Relaxed surfaces of Zr3KS2C2 (R-3m)

Miller indices refer to the conventional cell with roughly a = 3.4 Å, c = 39.9 Å. A slab's termination, or an adsorbate's site, needn't be the most stable one. Unless it was free, the lattice is the bulk crystal's, which may come from another functional.

A (0001) slab (4 C, 2 K, 4 S and 6 Zr atoms), relaxed in r2SCAN:
16
Lattice="3.4755 0 0 0 6.0197 0 0 0 28.6344" pbc="T T F"
K 0 0.006 7.996
S 1.738 1.031 10.083
S 0 3.981 10.069
Zr 0 2.013 11.727
Zr 1.738 5.008 11.704
C 1.738 3.01 12.949
C 0 6.017 12.945
Zr 1.738 1.003 14.317
Zr 0 4.013 14.317
C 0 2.009 15.69
C 1.738 5.016 15.685
Zr 1.738 3.018 16.931
Zr 0 6.013 16.907
S 1.738 0.975 18.552
S 0 4.046 18.565
K 0 2.001 20.639

A (0001) slab (2 C, 1 K, 2 S and 3 Zr atoms), relaxed in r2SCAN with the first 3 atoms held:
8
Lattice="3.4755 0 0 -1.7377 3.0098 0 0 0 26.3423" pbc="T T F"
Zr 0 2.007 11.731
C 0 0 12.943
Zr 1.738 1.003 14.317
K 0 0 7.871
S 1.738 1.003 10.054
C 0 2.007 15.632
Zr 0 0 16.967
S 1.738 1.003 18.508
